Relaxed structures from a DFT study of Cu on Zn's site at the intrinsic stacking fault on (111) in ZnSe (F-43m)

They can include metastable forms and reference structures, such as a clean host or a free molecule. Learned potentials proposed many of the starting structures, and made any amorphous part.

A guest at one site (CuSe96Zn95, charge -1), relaxed in r2SCAN:
192
Lattice="12.0207 -6.9402 0 0 13.8803 0 0 0 26.1967" pbc="T T T"
Se 6.01 -3.47 2.441
Se 10.018 -3.471 2.442
Se 0 0 2.442
Se 4.007 0 2.442
Se 8.014 0 2.441
Se 2.004 3.47 2.442
Se 6.01 3.47 2.442
Se 10.017 3.47 2.441
Se 0 6.94 2.441
Se 4.007 6.94 2.441
Se 8.014 6.94 2.441
Se 2.004 10.411 2.442
Zn 8.014 -4.627 3.266
Zn 2.004 -1.156 3.269
Zn 6.01 -1.157 3.267
Zn 10.017 -1.157 3.266
Zn 0.001 2.313 3.269
Zn 4.006 2.313 3.269
Zn 8.014 2.313 3.266
Zn 2.004 5.783 3.267
Zn 6.011 5.783 3.266
Zn 10.018 5.783 3.267
Zn 0 9.253 3.266
Zn 4.007 9.253 3.266
Se 8.014 -4.626 5.714
Se 2.004 -1.154 5.716
Se 6.01 -1.156 5.715
Se 10.017 -1.157 5.714
Se 0.002 2.312 5.715
Se 4.005 2.312 5.716
Se 8.014 2.314 5.714
Se 2.004 5.782 5.714
Se 6.011 5.783 5.714
Se 10.018 5.784 5.715
Se 0.001 9.253 5.714
Se 4.007 9.253 5.714
Zn 10.019 -5.782 6.545
Zn 4.005 -2.313 6.545
Zn 8.013 -2.313 6.543
Zn 6.009 1.158 6.545
Zn 10.017 1.157 6.541
Zn 0 4.624 6.545
Zn 4.008 4.624 6.545
Zn 8.015 4.627 6.542
Zn 2.004 8.096 6.542
Zn 6.011 8.097 6.541
Zn 0.002 11.567 6.545
Zn 2.004 1.157 6.565
Se 10.02 -5.784 8.986
Se 4.006 -2.311 8.986
Se 8.014 -2.314 8.987
Se 2.003 1.157 8.997
Se 6.008 1.156 8.986
Se 10.017 1.157 8.986
Se 0.002 4.625 8.986
Se 4.005 4.625 8.986
Se 8.014 4.627 8.987
Se 2.004 8.097 8.987
Se 6.01 8.097 8.986
Se 0.001 11.569 8.986
Zn 6.006 -3.468 9.817
Zn 10.02 -3.472 9.822
Zn 8.01 0.003 9.817
Zn 6.008 3.469 9.821
Zn 10.022 3.472 9.817
Zn 0 6.936 9.817
Zn 4.007 6.936 9.816
Zn 8.018 6.943 9.817
Zn 2.003 10.414 9.821
Zn 0 0 9.861
Zn 4.006 0 9.861
Zn 2.003 3.47 9.861
Se 6.012 -3.471 12.269
Se 10.027 -3.476 12.272
Se 0.038 0.022 12.28
Se 3.968 0.022 12.28
Se 8.016 -0.001 12.269
Se 2.004 3.427 12.28
Se 6.001 3.464 12.272
Se 10.015 3.468 12.269
Se 0 6.943 12.269
Se 4.007 6.943 12.269
Se 8.011 6.939 12.269
Se 2.003 10.422 12.272
Zn 4.012 -2.264 13.067
Zn 8.024 -2.319 13.078
Zn 5.971 1.127 13.067
Cu 2.002 1.158 13.109
Zn 10.017 1.157 13.085
Zn 0.045 4.608 13.067
Zn 3.962 4.608 13.067
Zn 8.004 4.621 13.078
Zn 12.015 4.675 13.067
Zn 2.003 8.109 13.078
Zn 6.01 8.097 13.085
Zn 10.056 8.067 13.067
Se 10.025 -5.789 15.542
Se 4.008 -2.303 15.543
Se 8.016 -2.315 15.545
Se 2.003 1.157 15.518
Se 6.002 1.151 15.543
Se 10.017 1.157 15.55
Se 0.009 4.623 15.542
Se 3.998 4.623 15.542
Se 8.012 4.625 15.545
Se 2.004 8.099 15.545
Se 6.01 8.097 15.55
Se -0.001 11.577 15.542
Zn 10.027 -3.476 16.344
Zn 6.001 3.465 16.344
Zn 2.003 10.421 16.344
Zn 6.002 -3.463 16.351
Zn 0.041 0.024 16.355
Zn 3.966 0.024 16.355
Zn 8.004 0.003 16.351
Zn 2.004 3.423 16.355
Zn 10.026 3.477 16.351
Zn 0.002 6.93 16.351
Zn 4.005 6.93 16.351
Zn 8.024 6.944 16.351
Se 6.012 -3.47 18.817
Se 10.02 -3.472 18.813
Se 4.01 -0.002 18.827
Se 8.014 -0.002 18.817
Se 2.003 3.474 18.827
Se 6.007 3.468 18.813
Se 10.015 3.47 18.817
Se 0.001 6.941 18.817
Se 4.006 6.941 18.817
Se 8.013 6.938 18.817
Se 12.017 6.938 18.827
Se 2.003 10.414 18.813
Zn 8.017 -4.627 19.625
Zn 2.003 -1.152 19.631
Zn 6.01 -1.157 19.632
Zn 10.019 -1.159 19.625
Zn 0.004 2.311 19.631
Zn 4.003 2.311 19.631
Zn 8.011 2.313 19.625
Zn 2.004 5.783 19.632
Zn 6.009 5.781 19.625
Zn 10.018 5.784 19.632
Zn 0.001 9.256 19.625
Zn 4.006 9.256 19.625
Se 8.015 -4.628 22.089
Se 2.004 -1.158 22.095
Se 6.013 -1.158 22.095
Se 10.018 -1.157 22.089
Se -0.001 2.314 22.095
Se 4.008 2.314 22.095
Se 8.013 2.313 22.089
Se 2.004 5.786 22.095
Se 6.009 5.783 22.089
Se 10.015 5.782 22.095
Se 0 9.254 22.089
Se 4.007 9.254 22.089
Zn 10.017 -5.784 22.908
Zn 4.008 -2.313 22.908
Zn 8.016 -2.315 22.907
Zn 2.004 1.157 22.908
Zn 6.01 1.156 22.908
Zn 10.017 1.157 22.904
Zn 0.001 4.627 22.908
Zn 4.007 4.627 22.908
Zn 8.012 4.625 22.907
Zn 2.004 8.099 22.907
Zn 6.011 8.097 22.904
Zn 0 11.567 22.908
Se 10.017 -5.784 25.366
Se 4.007 -2.314 25.365
Se 8.015 -2.314 25.365
Se 2.004 1.156 25.366
Se 6.011 1.156 25.366
Se 10.017 1.156 25.363
Se 0 4.627 25.365
Se 4.007 4.627 25.366
Se 8.013 4.626 25.365
Se 2.004 8.098 25.365
Se 6.01 8.097 25.363
Se 0 11.567 25.366
Zn 6.011 -3.471 26.185
Zn 10.018 -3.471 26.186
Zn 0 0 26.186
Zn 4.007 0 26.186
Zn 8.015 0 26.185
Zn 2.004 3.47 26.186
Zn 6.01 3.469 26.186
Zn 10.017 3.47 26.185
Zn 0 6.941 26.185
Zn 4.007 6.941 26.185
Zn 8.013 6.94 26.185
Zn 2.004 10.411 26.186

A guest at one site (CuSe96Zn95, charge -1), relaxed in r2SCAN:
192
Lattice="12.0207 -6.9402 0 0 13.8803 0 0 0 26.1967" pbc="T T T"
Zn 0 0 -0.002
Se 6.008 -3.469 2.442
Se 10.019 -3.472 2.443
Se 0 0 2.444
Se 4.005 0 2.443
Se 8.014 0 2.445
Se 2.003 3.468 2.443
Se 6.013 3.471 2.442
Se 10.019 3.472 2.443
Se 0 6.937 2.442
Se 4.007 6.94 2.445
Se 8.016 6.94 2.443
Se 2.003 10.412 2.443
Zn 8.012 -4.626 3.271
Zn 2.002 -1.156 3.283
Zn 6.008 -1.155 3.272
Zn 10.018 -1.16 3.272
Zn 0 2.311 3.283
Zn 4.009 2.314 3.271
Zn 8.017 2.315 3.272
Zn 2.004 5.78 3.272
Zn 6.013 5.785 3.272
Zn 10.02 5.785 3.283
Zn 0 9.251 3.271
Zn 4.005 9.255 3.272
Se 8.012 -4.626 5.711
Se 1.996 -1.152 5.722
Se 6.006 -1.154 5.717
Se 10.018 -1.162 5.717
Se 0 2.304 5.721
Se 4.009 2.314 5.712
Se 8.019 2.316 5.717
Se 2.004 5.778 5.717
Se 6.015 5.786 5.717
Se 10.025 5.788 5.721
Se 0 9.251 5.712
Se 4.003 9.256 5.717
Zn 3.995 -2.306 6.546
Zn 8.009 -2.316 6.54
Zn 6.011 1.163 6.54
Zn 10.023 1.153 6.54
Zn 0.001 4.612 6.546
Zn 4.013 4.624 6.54
Zn 8.027 4.634 6.546
Zn 1.998 8.093 6.54
Zn 6.01 8.103 6.54
Zn 10.012 -5.781 6.586
Zn 2.009 1.16 6.586
Zn 0.001 11.56 6.586
Se 10.054 -5.804 8.999
Se 3.997 -2.308 8.991
Se 8.011 -2.312 8.987
Se 1.968 1.136 8.999
Se 6.014 1.158 8.987
Se 10.018 1.153 8.987
Se 0 4.615 8.991
Se 4.01 4.628 8.987
Se 8.024 4.632 8.991
Se 2.004 8.093 8.987
Se 6.008 8.099 8.987
Se 0 11.609 8.999
Zn 6.001 -3.464 9.795
Zn 10.012 -3.518 9.783
Cu 0 0 9.808
Zn 3.969 0.029 9.783
Zn 8.014 0 9.799
Zn 2.01 3.422 9.783
Zn 6.021 3.476 9.795
Zn 10.062 3.488 9.783
Zn 0.001 6.928 9.795
Zn 4.007 6.94 9.799
Zn 8.052 6.969 9.783
Zn 1.96 10.429 9.783
Se 0 0 12.226
Se 6.009 -3.469 12.263
Se 10.017 -3.48 12.259
Se 3.999 0.005 12.259
Se 8.014 0 12.265
Se 2.005 3.46 12.259
Se 6.012 3.471 12.263
Se 10.026 3.474 12.259
Se 0 6.938 12.263
Se 4.007 6.94 12.265
Se 8.022 6.945 12.259
Se 1.995 10.414 12.259
Zn 10.06 -5.808 13.075
Zn 3.998 -2.308 13.067
Zn 8.022 -2.32 13.074
Zn 1.961 1.132 13.075
Zn 6.001 1.152 13.074
Zn 10.019 1.167 13.074
Zn 0 4.616 13.067
Zn 3.999 4.62 13.074
Zn 8.023 4.632 13.067
Zn 2.002 8.107 13.074
Zn 6.021 8.093 13.074
Zn 0 11.616 13.075
Se 4.006 -2.313 15.542
Se 8.015 -2.314 15.545
Se 6.01 1.156 15.545
Se 10.018 1.157 15.545
Se 0 4.626 15.542
Se 4.007 4.626 15.545
Se 8.015 4.627 15.542
Se 2.004 8.097 15.545
Se 6.011 8.096 15.545
Se 10.016 -5.783 15.553
Se 2.005 1.157 15.553
Se 0 11.565 15.553
Zn 6.009 -3.469 16.355
Zn 10.019 -3.472 16.359
Zn 0 0 16.358
Zn 4.005 0 16.359
Zn 8.014 0 16.356
Zn 2.003 3.468 16.359
Zn 6.013 3.471 16.355
Zn 10.019 3.472 16.359
Zn 0 6.938 16.355
Zn 4.007 6.94 16.356
Zn 8.017 6.94 16.359
Zn 2.002 10.412 16.359
Se 6.011 -3.471 18.818
Se 10.018 -3.469 18.821
Se 0 0 18.823
Se 4.008 -0.001 18.821
Se 8.014 0 18.819
Se 2.003 3.471 18.821
Se 6.01 3.47 18.818
Se 10.016 3.47 18.821
Se 0 6.941 18.818
Se 4.007 6.94 18.819
Se 8.013 6.939 18.821
Se 2.005 10.41 18.821
Zn 8.015 -4.627 19.635
Zn 2.003 -1.156 19.636
Zn 6.011 -1.158 19.636
Zn 10.018 -1.156 19.636
Zn 0 2.313 19.636
Zn 4.007 2.313 19.635
Zn 8.013 2.313 19.636
Zn 2.003 5.784 19.636
Zn 6.01 5.783 19.636
Zn 10.018 5.784 19.636
Zn 0 9.254 19.635
Zn 4.008 9.253 19.636
Se 8.014 -4.627 22.093
Se 2.004 -1.157 22.094
Se 6.011 -1.157 22.093
Se 10.018 -1.156 22.093
Se 0 2.314 22.094
Se 4.007 2.313 22.093
Se 8.013 2.313 22.093
Se 2.004 5.784 22.093
Se 6.01 5.783 22.093
Se 10.017 5.783 22.094
Se 0 9.253 22.093
Se 4.008 9.253 22.093
Zn 10.018 -5.784 22.914
Zn 4.007 -2.314 22.913
Zn 8.015 -2.314 22.914
Zn 2.004 1.156 22.914
Zn 6.01 1.156 22.914
Zn 10.018 1.157 22.914
Zn 0 4.627 22.913
Zn 4.007 4.626 22.914
Zn 8.014 4.627 22.913
Zn 2.004 8.097 22.914
Zn 6.011 8.096 22.914
Zn 0 11.567 22.914
Se 10.018 -5.784 25.367
Se 4.007 -2.313 25.366
Se 8.014 -2.314 25.367
Se 2.003 1.156 25.367
Se 6.01 1.156 25.367
Se 10.017 1.157 25.367
Se 0 4.626 25.366
Se 4.007 4.627 25.367
Se 8.015 4.627 25.366
Se 2.004 8.097 25.367
Se 6.011 8.096 25.367
Se 0 11.567 25.367
Zn 6.01 -3.47 26.191
Zn 10.018 -3.471 26.193
Zn 4.007 0 26.193
Zn 8.014 0 26.193
Zn 2.003 3.469 26.193
Zn 6.012 3.471 26.191
Zn 10.018 3.471 26.193
Zn 0 6.939 26.191
Zn 4.007 6.94 26.193
Zn 8.015 6.94 26.193
Zn 2.004 10.411 26.193

A guest at one site (CuSe96Zn95, charge -1), relaxed in r2SCAN:
192
Lattice="12.0207 -6.9402 0 0 13.8803 0 0 0 26.1967" pbc="T T T"
Se 6.012 -3.471 2.44
Se 10.018 -3.47 2.441
Se 0 0 2.441
Se 4.008 0 2.441
Se 8.014 0 2.438
Se 2.004 3.47 2.441
Se 6.01 3.469 2.44
Se 10.017 3.47 2.441
Se 0 6.941 2.44
Se 4.007 6.94 2.438
Se 8.014 6.94 2.441
Se 2.004 10.41 2.441
Zn 8.015 -4.627 3.262
Zn 2.004 -1.157 3.261
Zn 6.011 -1.157 3.26
Zn 10.018 -1.156 3.26
Zn 0 2.313 3.261
Zn 4.007 2.313 3.262
Zn 8.014 2.313 3.26
Zn 2.004 5.784 3.26
Zn 6.01 5.783 3.26
Zn 10.018 5.783 3.261
Zn 0 9.254 3.262
Zn 4.008 9.253 3.26
Se 8.015 -4.627 5.714
Se 2.004 -1.157 5.714
Se 6.011 -1.157 5.713
Se 10.018 -1.157 5.713
Se 0 2.313 5.714
Se 4.007 2.313 5.714
Se 8.014 2.313 5.713
Se 2.004 5.783 5.713
Se 6.011 5.783 5.713
Se 10.018 5.783 5.714
Se 0 9.254 5.714
Se 4.007 9.253 5.713
Zn 10.019 -5.784 6.542
Zn 4.007 -2.313 6.538
Zn 8.014 -2.314 6.538
Zn 2.003 1.156 6.542
Zn 6.011 1.157 6.538
Zn 10.018 1.157 6.538
Zn 0 4.626 6.538
Zn 4.007 4.626 6.538
Zn 8.014 4.627 6.538
Zn 2.004 8.097 6.538
Zn 6.011 8.097 6.538
Zn 0 11.568 6.542
Se 10.02 -5.785 8.987
Se 4.007 -2.313 8.985
Se 8.014 -2.314 8.985
Se 2.002 1.155 8.988
Se 6.011 1.157 8.986
Se 10.018 1.157 8.986
Se 0 4.626 8.985
Se 4.007 4.626 8.986
Se 8.015 4.627 8.985
Se 2.004 8.097 8.986
Se 6.011 8.097 8.985
Se 0 11.569 8.988
Zn 6.01 -3.469 9.819
Zn 10.018 -3.472 9.822
Zn 0.001 0 9.842
Zn 4.006 0 9.822
Zn 8.014 0 9.818
Zn 2.004 3.468 9.822
Zn 6.012 3.471 9.819
Zn 10.019 3.471 9.822
Zn 0 6.939 9.819
Zn 4.007 6.94 9.818
Zn 8.016 6.941 9.822
Zn 2.003 10.411 9.822
Se 6.01 -3.47 12.269
Se 10.018 -3.473 12.268
Se 0 0 12.279
Se 4.005 0.001 12.268
Se 8.014 0 12.268
Se 2.003 3.468 12.268
Se 6.011 3.47 12.27
Se 10.019 3.472 12.268
Se 0 6.94 12.269
Se 4.007 6.94 12.268
Se 8.017 6.941 12.268
Se 2.002 10.412 12.268
Zn 10.018 -5.784 13.146
Zn 4.004 -2.312 13.106
Zn 8.018 -2.316 13.101
Zn 2.003 1.156 13.146
Zn 6.007 1.154 13.101
Zn 10.017 1.161 13.101
Zn 0 4.623 13.106
Zn 4.003 4.625 13.101
Zn 8.017 4.628 13.106
Zn 2.004 8.101 13.101
Zn 6.014 8.094 13.101
Zn 0 11.567 13.146
Se 10.056 -5.806 15.565
Se 3.997 -2.308 15.555
Se 8.012 -2.312 15.553
Se 1.966 1.135 15.565
Se 6.013 1.158 15.553
Se 10.018 1.154 15.553
Se 0 4.615 15.555
Se 4.01 4.628 15.553
Se 8.024 4.632 15.555
Se 2.004 8.094 15.552
Se 6.008 8.098 15.553
Se 0 11.611 15.565
Zn 10.012 -3.519 16.345
Zn 3.968 0.029 16.345
Zn 2.01 3.422 16.345
Zn 10.063 3.489 16.345
Zn 8.053 6.97 16.345
Zn 1.959 10.429 16.345
Zn 6 -3.464 16.357
Cu 0 0 16.387
Zn 8.014 0 16.363
Zn 6.021 3.476 16.357
Zn 0 6.928 16.357
Zn 4.007 6.94 16.363
Se 6.012 -3.471 18.819
Se 10.025 -3.475 18.815
Se 0 0 18.789
Se 4 -0.004 18.815
Se 8.014 0 18.822
Se 1.997 3.465 18.815
Se 6.009 3.469 18.819
Se 10.018 3.478 18.815
Se 0 6.942 18.819
Se 4.007 6.94 18.822
Se 8.022 6.936 18.815
Se 2.003 10.418 18.815
Zn 8.023 -4.632 19.619
Zn 6.001 -1.153 19.622
Zn 10.02 -1.167 19.622
Zn 1.964 -1.133 19.622
Zn 0 2.267 19.622
Zn 3.998 2.308 19.619
Zn 8.023 2.32 19.622
Zn 2.002 5.773 19.622
Zn 6.021 5.787 19.622
Zn 10.058 5.807 19.622
Zn 0 9.264 19.619
Zn 3.999 9.26 19.622
Se 8.017 -4.628 22.088
Se 2.007 -1.159 22.096
Se 6.011 -1.158 22.089
Se 10.019 -1.156 22.089
Se 0.001 2.317 22.096
Se 4.005 2.312 22.088
Se 8.013 2.313 22.089
Se 2.003 5.784 22.089
Se 6.01 5.782 22.089
Se 10.014 5.781 22.096
Se 0 9.256 22.088
Se 4.009 9.254 22.089
Zn 10.023 -5.786 22.902
Zn 4.006 -2.313 22.903
Zn 8.016 -2.315 22.898
Zn 1.999 1.154 22.902
Zn 6.009 1.156 22.898
Zn 10.019 1.159 22.898
Zn 0.001 4.625 22.903
Zn 4.006 4.625 22.898
Zn 8.015 4.627 22.903
Zn 2.003 8.099 22.898
Zn 6.013 8.096 22.898
Zn 0 11.572 22.902
Se 10.017 -5.783 25.366
Se 4.01 -2.315 25.366
Se 8.015 -2.314 25.361
Se 2.004 1.157 25.366
Se 6.01 1.156 25.361
Se 10.017 1.157 25.361
Se 0 4.629 25.366
Se 4.006 4.626 25.361
Se 8.012 4.625 25.366
Se 2.004 8.098 25.361
Se 6.011 8.096 25.361
Se 0 11.566 25.366
Zn 6.013 -3.471 26.179
Zn 10.018 -3.47 26.179
Zn 0 0 26.18
Zn 4.007 -0.001 26.179
Zn 8.014 0 26.177
Zn 2.003 3.47 26.179
Zn 6.009 3.469 26.179
Zn 10.017 3.47 26.179
Zn 0 6.942 26.179
Zn 4.007 6.94 26.177
Zn 8.015 6.939 26.179
Zn 2.004 10.411 26.179

A guest at one site (CuSe96Zn95, charge -1), relaxed in r2SCAN:
192
Lattice="12.0207 -6.9402 0 0 13.8803 0 0 0 26.1967" pbc="T T T"
Se 6.012 -3.47 2.435
Se 10.02 -3.472 2.434
Se 4.01 -0.002 2.441
Se 8.015 -0.001 2.435
Se 2.004 3.473 2.441
Se 6.008 3.469 2.434
Se 10.016 3.47 2.435
Se 0.001 6.941 2.435
Se 4.006 6.941 2.435
Se 8.014 6.939 2.435
Se 12.018 6.938 2.441
Se 2.004 10.413 2.434
Zn 8.016 -4.627 3.245
Zn 2.004 -1.151 3.248
Zn 6.009 -1.156 3.249
Zn 10.019 -1.159 3.245
Zn 0.005 2.31 3.248
Zn 4.003 2.31 3.248
Zn 8.012 2.313 3.245
Zn 2.004 5.782 3.249
Zn 6.01 5.782 3.245
Zn 10.019 5.784 3.249
Zn 0.001 9.256 3.245
Zn 4.006 9.255 3.245
Se 8.015 -4.627 5.708
Se 2.004 -1.157 5.712
Se 6.013 -1.158 5.712
Se 10.018 -1.157 5.708
Se 0 2.314 5.712
Se 4.008 2.314 5.712
Se 8.014 2.313 5.708
Se 2.004 5.786 5.712
Se 6.01 5.783 5.708
Se 10.016 5.782 5.712
Se 0 9.254 5.708
Se 4.007 9.254 5.708
Zn 10.018 -5.784 6.526
Zn 4.008 -2.313 6.526
Zn 8.016 -2.314 6.526
Zn 2.004 1.157 6.526
Zn 6.01 1.156 6.526
Zn 10.018 1.157 6.523
Zn 0.001 4.627 6.526
Zn 4.007 4.627 6.526
Zn 8.013 4.626 6.526
Zn 2.004 8.099 6.526
Zn 6.011 8.097 6.523
Zn 0 11.567 6.526
Se 10.017 -5.784 8.983
Se 4.008 -2.313 8.983
Se 8.015 -2.314 8.983
Se 2.004 1.157 8.984
Se 6.011 1.157 8.983
Se 10.018 1.157 8.981
Se 0 4.627 8.983
Se 4.007 4.627 8.983
Se 8.013 4.626 8.983
Se 2.004 8.098 8.983
Se 6.011 8.097 8.981
Se 0 11.567 8.983
Zn 6.011 -3.47 9.808
Zn 10.018 -3.47 9.81
Zn 0 0 9.809
Zn 4.007 0 9.809
Zn 8.015 0 9.808
Zn 2.004 3.47 9.809
Zn 6.01 3.47 9.81
Zn 10.018 3.47 9.808
Zn 0 6.941 9.808
Zn 4.008 6.941 9.808
Zn 8.014 6.94 9.808
Zn 2.004 10.411 9.81
Se 6.01 -3.47 12.266
Se 10.018 -3.47 12.267
Se 0.001 0 12.267
Se 4.007 0 12.267
Se 8.014 0.001 12.266
Se 2.004 3.47 12.267
Se 6.011 3.47 12.267
Se 10.018 3.47 12.266
Se 0 6.94 12.266
Se 4.008 6.94 12.266
Se 8.014 6.941 12.266
Se 2.004 10.41 12.267
Zn 10.018 -5.784 13.1
Zn 4.007 -2.313 13.1
Zn 8.013 -2.313 13.098
Zn 2.004 1.157 13.102
Zn 6.01 1.156 13.1
Zn 10.018 1.157 13.1
Zn 0.001 4.627 13.1
Zn 4.007 4.627 13.1
Zn 8.015 4.627 13.098
Zn 2.004 8.096 13.098
Zn 6.011 8.097 13.1
Zn 0 11.567 13.1
Se 10.02 -5.783 15.552
Se 4.006 -2.312 15.552
Se 8.012 -2.312 15.55
Se 2.004 1.157 15.553
Se 6.009 1.157 15.552
Se 10.018 1.157 15.553
Se 0.001 4.625 15.552
Se 4.007 4.625 15.552
Se 8.017 4.628 15.55
Se 2.004 8.094 15.55
Se 6.011 8.097 15.553
Se 0.002 11.569 15.552
Zn 6.008 -3.469 16.383
Zn 10.016 -3.469 16.381
Zn 0.003 0.001 16.394
Zn 4.005 0.001 16.393
Zn 8.012 0.001 16.382
Zn 2.004 3.468 16.393
Zn 6.013 3.471 16.382
Zn 10.02 3.472 16.383
Zn 0 6.937 16.383
Zn 4.007 6.937 16.382
Zn 8.017 6.942 16.383
Zn 2.004 10.408 16.382
Se 6.006 -3.468 18.827
Se 10.016 -3.469 18.822
Se 0.008 0.004 18.831
Se 4 0.004 18.831
Se 8.01 0.003 18.827
Se 2.004 3.461 18.831
Se 6.013 3.471 18.822
Se 10.022 3.473 18.827
Se 0 6.935 18.827
Se 4.008 6.935 18.827
Se 8.019 6.943 18.827
Se 2.004 10.408 18.821
Zn 8.014 -4.62 19.65
Zn 10.012 -1.159 19.65
Zn 8.015 2.32 19.65
Zn 6.017 5.781 19.65
Zn 0.006 9.25 19.65
Zn 4.002 9.25 19.649
Zn 12.015 -4.624 19.696
Zn 5.998 -1.149 19.655
Zn 4.013 2.316 19.696
Zn 2.004 5.769 19.655
Zn 10.03 5.791 19.655
Zn 2.004 12.717 19.696
Se 8.011 -4.625 22.097
Se 6 -1.151 22.101
Se 10.014 -1.155 22.097
Se 2.004 -1.115 22.11
Se 0.036 2.292 22.11
Se 3.971 2.293 22.11
Se 8.017 2.316 22.097
Se 2.004 5.772 22.1
Se 6.014 5.785 22.097
Se 10.028 5.79 22.1
Se 0.001 9.25 22.097
Se 4.007 9.25 22.097
Zn 10.055 -5.754 22.888
Zn 12.015 -2.361 22.888
Zn 8.003 -2.307 22.901
Cu 2.004 1.157 22.912
Zn 5.973 1.186 22.888
Zn 10.018 1.157 22.905
Zn 4.014 4.58 22.888
Zn 8.026 4.633 22.901
Zn 2.004 8.084 22.901
Zn 6.011 8.097 22.905
Zn 0.045 11.585 22.888
Zn 3.963 11.584 22.888
Se 2.004 1.157 25.323
Se 10.025 -5.787 25.358
Se 4.007 -2.305 25.358
Se 8.016 -2.314 25.363
Se 6.004 1.153 25.358
Se 10.018 1.157 25.365
Se 0.007 4.622 25.358
Se 4.001 4.622 25.358
Se 8.013 4.626 25.363
Se 2.004 8.098 25.363
Se 6.011 8.097 25.365
Se 0.001 11.575 25.358
Zn 6.002 -3.463 26.165
Zn 10.027 -3.476 26.163
Zn 0.043 0.024 26.163
Zn 3.965 0.025 26.163
Zn 8.004 0.004 26.165
Zn 2.004 3.422 26.163
Zn 6.002 3.465 26.163
Zn 10.026 3.477 26.165
Zn 0.002 6.929 26.165
Zn 4.006 6.929 26.165
Zn 8.024 6.944 26.166
Zn 2.004 10.421 26.163
